Relaxed structures from a DFT study of Ge on Si's site next to interstitial O in SiO2 (P3221)

They can include metastable forms, forms that only their symmetry keeps from distorting, and reference structures, such as a clean host or a free molecule. Many lattices were held, and may come from another functional. Learned potentials proposed many of the starting structures, and made any amorphous part.

A supercell with the defect (1 Ge, 49 O and 23 Si atoms, charge +2, net moment 2 μB), relaxed in r2SCAN:
73
Lattice="0 -8.5203 -5.416 0 8.5203 -5.416 9.8384 0 -5.416" pbc="T T T"
O 8.124 0.629 -13.765
O 6.321 -1.174 -13.265
O 8.703 3.167 -13.288
Si 7.174 0.033 -12.604
Si 9.706 4.256 -12.649
O 6.12 1.119 -12.065
O 8.471 -3 -12.047
O 8.82 5.42 -11.93
O 3.223 -0.606 -11.507
O 5.713 3.645 -11.458
O 8.112 -0.504 -11.397
Si 3.792 -1.988 -10.89
Si 6.191 2.217 -10.884
Si 8.626 -1.924 -10.829
Si 8.75 6.585 -10.845
O 7.718 2.307 -10.373
O 7.702 -6.052 -10.228
O 5.243 -1.766 -10.234
O 2.804 2.418 -10.169
O 2.763 -2.497 -9.745
O 7.712 -2.441 -9.61
O 0.278 1.731 -9.586
O 5.276 1.745 -9.636
O 7.856 5.899 -9.476
Si 1.339 -2.145 -9.116
Si 8.631 1.919 -9.102
Si 8.616 -6.506 -8.988
Si 6.214 -2.251 -9.033
Si 3.838 1.963 -8.967
Si 6.217 6.229 -8.972
O 0.602 -3.536 -8.669
O 5.726 -3.655 -8.406
O 3.25 0.601 -8.357
O 8.187 0.596 -8.293
O 5.822 4.811 -8.342
Ge 8.797 4.831 -8.152
O 8.429 3.167 -8.046
O 6.214 -1.121 -7.876
O 3.856 3.124 -7.86
O 3.818 -5.397 -7.838
O 1.444 -1.188 -7.828
Si 4.801 -4.266 -7.235
Si 2.349 -0.018 -7.16
Si 7.138 0.006 -7.202
Si 4.792 4.251 -7.194
O 3.862 5.453 -6.673
O 1.321 -7.442 -6.573
O 3.873 -3.103 -6.6
O 6.22 1.179 -6.597
O 1.374 1.087 -6.515
O 1.522 -4.037 -6.271
O 0.789 3.607 -6.087
O 0.754 -4.947 -5.992
O 3.329 -0.602 -6.017
O 5.683 3.673 -5.989
O 7.947 -0.665 -5.943
Si 3.825 -2.007 -5.419
Si 1.313 2.25 -5.389
Si 6.208 2.267 -5.399
Si 1.389 -6.585 -5.252
O 0.319 -1.851 -4.895
O 5.327 -1.852 -4.8
O 2.779 2.53 -4.78
O 0.323 7.027 -4.802
O 2.795 -2.507 -4.268
O 0.319 1.797 -4.183
O 5.243 1.764 -4.209
Si 1.303 -2.276 -3.67
Si 3.768 2.021 -3.609
O 0.776 -3.654 -3.012
O 3.209 0.632 -3.003
O 1.33 -1.145 -2.515
Si 2.302 -0.038 -1.87

A supercell with the defect (1 Ge, 49 O and 23 Si atoms, charge +2, net moment 2 μB), relaxed in HSE06:
73
Lattice="0 -8.5203 -5.416 0 8.5203 -5.416 9.8384 0 -5.416" pbc="T T T"
O 8.117 0.647 -13.752
O 6.334 -1.171 -13.269
O 8.709 3.182 -13.3
Si 7.177 0.032 -12.599
Si 9.713 4.258 -12.647
O 8.477 -2.997 -12.059
O 6.114 1.101 -12.055
O 8.833 5.411 -11.913
O 3.225 -0.617 -11.518
O 5.72 3.63 -11.469
O 8.119 -0.51 -11.404
Si 3.786 -1.993 -10.891
Si 6.184 2.206 -10.884
Si 8.623 -1.931 -10.838
Si 8.747 6.581 -10.84
O 7.705 2.289 -10.368
O 7.686 -6.046 -10.219
O 5.224 -1.769 -10.221
O 2.783 2.4 -10.154
O 2.744 -2.497 -9.761
O 7.697 -2.444 -9.63
O 0.255 1.725 -9.595
O 5.26 1.748 -9.644
O 7.855 5.897 -9.473
Si 1.331 -2.135 -9.121
Si 8.626 1.924 -9.101
Si 8.604 -6.496 -8.986
Si 6.212 -2.246 -9.037
Si 3.834 1.966 -8.962
Si 6.219 6.231 -8.968
O 0.587 -3.514 -8.671
O 5.736 -3.644 -8.396
O 3.26 0.611 -8.336
O 8.196 0.612 -8.275
O 5.829 4.819 -8.333
Ge 8.794 4.839 -8.158
O 8.43 3.184 -8.069
O 6.227 -1.109 -7.892
O 3.858 3.14 -7.875
O 3.827 -5.383 -7.847
O 1.454 -1.176 -7.841
Si 4.812 -4.263 -7.235
Si 2.356 -0.021 -7.153
Si 7.144 0.007 -7.201
Si 4.796 4.252 -7.197
O 3.87 5.449 -6.668
O 1.325 -7.458 -6.567
O 3.891 -3.11 -6.587
O 6.227 1.171 -6.587
O 1.384 1.074 -6.499
O 1.538 -4.084 -6.292
O 0.791 3.59 -6.099
O 0.766 -4.958 -6.005
O 3.33 -0.617 -6.018
O 5.678 3.66 -5.999
O 7.942 -0.681 -5.949
Si 3.826 -2.015 -5.414
Si 1.309 2.243 -5.386
Si 6.201 2.263 -5.399
Si 1.382 -6.622 -5.24
O 0.309 -1.864 -4.892
O 5.319 -1.853 -4.785
O 2.765 2.534 -4.767
O 0.31 7.041 -4.796
O 2.787 -2.512 -4.275
O 0.307 1.799 -4.189
O 5.228 1.765 -4.218
Si 1.302 -2.274 -3.675
Si 3.764 2.031 -3.608
O 0.78 -3.641 -2.998
O 3.213 0.648 -2.991
O 1.34 -1.135 -2.534
Si 2.308 -0.04 -1.875

A supercell with the defect (1 Ge, 49 O and 23 Si atoms, charge +2, net moment 2 μB), relaxed in PBEsol:
73
Lattice="0 -8.5203 -5.416 0 8.5203 -5.416 9.8384 0 -5.416" pbc="T T T"
O 8.126 0.598 -13.791
O 8.695 3.142 -13.267
O 6.296 -1.181 -13.25
Si 7.168 0.033 -12.609
Si 9.699 4.253 -12.648
O 6.114 1.138 -12.083
O 8.44 -3.009 -12.04
O 8.794 5.427 -11.953
O 3.211 -0.586 -11.485
O 8.111 -0.488 -11.388
O 5.712 3.671 -11.437
Si 3.794 -1.981 -10.888
Si 6.202 2.229 -10.883
Si 8.624 -1.921 -10.828
Si 8.749 6.586 -10.848
O 7.743 2.325 -10.39
O 7.729 -6.042 -10.245
O 5.26 -1.752 -10.249
O 2.834 2.435 -10.19
O 2.782 -2.514 -9.726
O 7.728 -2.444 -9.587
O 0.306 1.719 -9.572
O 5.304 1.738 -9.62
O 7.861 5.896 -9.474
Si 1.344 -2.15 -9.112
Si 8.641 1.917 -9.102
Si 8.629 -6.52 -8.993
Si 6.214 -2.253 -9.03
Si 3.848 1.96 -8.969
Si 6.216 6.221 -8.972
O 0.611 -3.554 -8.66
O 5.719 -3.67 -8.419
O 3.252 0.582 -8.381
O 5.828 4.787 -8.351
O 8.193 0.579 -8.306
Ge 8.801 4.824 -8.141
O 8.426 3.157 -8.026
O 6.194 -1.127 -7.858
O 3.809 -5.421 -7.817
O 1.424 -1.188 -7.817
O 3.843 3.112 -7.841
Si 4.791 -4.27 -7.233
Si 2.344 -0.011 -7.166
Si 7.134 0.01 -7.202
Si 4.788 4.251 -7.189
O 3.85 5.469 -6.691
O 1.311 -7.418 -6.598
O 3.844 -3.098 -6.617
O 6.211 1.199 -6.616
O 1.363 1.108 -6.535
O 1.506 -4.001 -6.258
O 0.793 3.637 -6.064
O 0.751 -4.937 -5.973
O 3.327 -0.583 -6.007
O 5.681 3.696 -5.963
O 7.945 -0.646 -5.926
Si 3.821 -2.003 -5.42
Si 1.324 2.261 -5.387
Si 6.219 2.276 -5.397
Si 1.401 -6.559 -5.266
O 0.333 -1.842 -4.914
O 5.338 -1.852 -4.817
O 2.805 2.539 -4.792
O 0.337 7.023 -4.816
O 2.807 -2.515 -4.251
O 5.269 1.748 -4.192
O 0.342 1.789 -4.168
Si 1.302 -2.281 -3.67
Si 3.78 2.006 -3.609
O 0.769 -3.675 -3.03
O 3.213 0.6 -3.025
O 1.308 -1.156 -2.498
Si 2.293 -0.036 -1.871

A supercell with the defect (1 Ge, 49 O and 23 Si atoms, charge +2, net moment 2 μB), relaxed in RPBE:
73
Lattice="0 -8.5203 -5.416 0 8.5203 -5.416 9.8384 0 -5.416" pbc="T T T"
O 8.103 0.581 -13.813
O 8.686 3.128 -13.259
O 6.271 -1.195 -13.224
Si 9.69 4.255 -12.656
Si 7.157 0.03 -12.607
O 6.105 1.144 -12.078
O 8.436 -3.02 -12.02
O 8.768 5.435 -11.978
O 3.221 -0.567 -11.472
O 8.126 -0.476 -11.391
O 5.713 3.689 -11.428
Si 3.802 -1.974 -10.882
Si 6.205 2.241 -10.877
Si 8.75 6.588 -10.857
Si 8.64 -1.911 -10.822
O 7.755 2.345 -10.392
O 7.749 -6.026 -10.264
O 5.283 -1.747 -10.261
O 2.837 2.427 -10.202
O 2.806 -2.511 -9.699
O 7.755 -2.436 -9.566
O 0.315 1.683 -9.553
O 5.315 1.741 -9.603
O 7.855 5.897 -9.476
Si 1.349 -2.159 -9.11
Si 8.649 1.907 -9.104
Si 8.627 -6.53 -8.997
Si 6.226 -2.257 -9.029
Si 3.844 1.95 -8.966
Si 6.202 6.226 -8.974
O 0.628 -3.58 -8.665
O 5.738 -3.692 -8.437
O 3.254 0.556 -8.392
O 5.785 4.782 -8.385
O 8.197 0.552 -8.328
Ge 8.808 4.809 -8.13
O 8.425 3.132 -8.001
O 3.797 -5.413 -7.814
O 1.393 -1.19 -7.81
O 6.181 -1.137 -7.844
O 3.809 3.1 -7.826
Si 4.795 -4.26 -7.239
Si 2.324 -0.007 -7.17
Si 7.133 0.009 -7.206
Si 4.764 4.251 -7.195
O 3.821 5.47 -6.689
O 1.293 -7.417 -6.612
O 3.861 -3.061 -6.642
O 1.343 1.133 -6.563
O 6.206 1.207 -6.629
O 1.519 -4.036 -6.27
O 0.792 3.667 -6.055
O 3.301 -0.558 -5.988
O 5.684 3.714 -5.973
O 0.723 -4.936 -5.949
O 7.962 -0.623 -5.923
Si 3.827 -1.983 -5.424
Si 1.326 2.276 -5.395
Si 6.227 2.289 -5.406
Si 1.397 -6.578 -5.262
O 0.358 -1.818 -4.92
O 5.348 -1.804 -4.826
O 2.817 2.551 -4.808
O 0.353 7.008 -4.834
O 2.831 -2.529 -4.244
O 0.358 1.785 -4.165
O 5.285 1.755 -4.189
Si 1.316 -2.288 -3.67
Si 3.785 2.012 -3.613
O 0.769 -3.692 -3.049
O 3.222 0.595 -3.034
O 1.313 -1.17 -2.485
Si 2.298 -0.036 -1.872
